Relaxed crystal structures

CsGaTeS (C2/m), relaxed in r2SCAN:
{"group": "C2/m", "cell": {"a": 8.947, "b": 12.499, "c": 6.377, "beta": 122.98}, "sites": [["Cs", "4g", 0, 0.2088, 0], ["Ga", "4i", 0.4973, 0, 0.7309], ["Te", "4i", 0.2332, 0, 0.8029], ["S", "4h", 0, 0.3598, 0.5]]}

Cs4Ga4TeSe7 (P1), relaxed in r2SCAN:
{"group": "P1", "cell": {"a": 7.529, "b": 7.486, "c": 12.529, "alpha": 101.33, "beta": 103.03, "gamma": 116.97}, "sites": [["Cs", "1a", 0.64, 0.36, 0.125], ["Cs", "1a", 0.3897, 0.6612, 0.3703], ["Cs", "1a", 0.6609, 0.3667, 0.6151], ["Cs", "1a", 0.4001, 0.6726, 0.8583], ["Ga", "1a", 0.022, 1.0096, 0.1153], ["Ga", "1a", 1.0175, 0.0114, 0.3632], ["Ga", "1a", 0.0276, 1.0103, 0.612], ["Ga", "1a", 1.0195, 0.0198, 0.8595], ["Te", "1a", 0.0851, 0.3257, 0.0361], ["Se", "1a", 0.9575, 0.7417, 0.9424], ["Se", "1a", 0.731, 0.9168, 0.1878], ["Se", "1a", 0.3066, 0.0937, 0.2901], ["Se", "1a", 0.094, 0.2938, 0.5323], ["Se", "1a", 0.9529, 0.7285, 0.4438], ["Se", "1a", 0.734, 0.9217, 0.6822], ["Se", "1a", 0.3122, 0.1057, 0.7888]]}

CsGaSe2 (C2/c), relaxed in r2SCAN:
{"group": "C2/c", "cell": {"a": 11.13, "b": 11.13, "c": 16.97, "beta": 99.45}, "sites": [["Cs", "8f", 0.0375, 0.1872, 0.3989], ["Cs", "8f", 0.2136, 0.4377, 0.1033], ["Ga", "8f", 0.1036, 0.1896, 0.6721], ["Ga", "8f", 0.1425, 0.4357, 0.8281], ["Se", "4e", 0, 0.4317, 0.25], ["Se", "4e", 0, 0.9431, 0.25], ["Se", "8f", 0.0416, 0.3126, 0.9172], ["Se", "8f", 0.2092, 0.0628, 0.5865], ["Se", "8f", 0.2442, 0.1874, 0.2498]]}
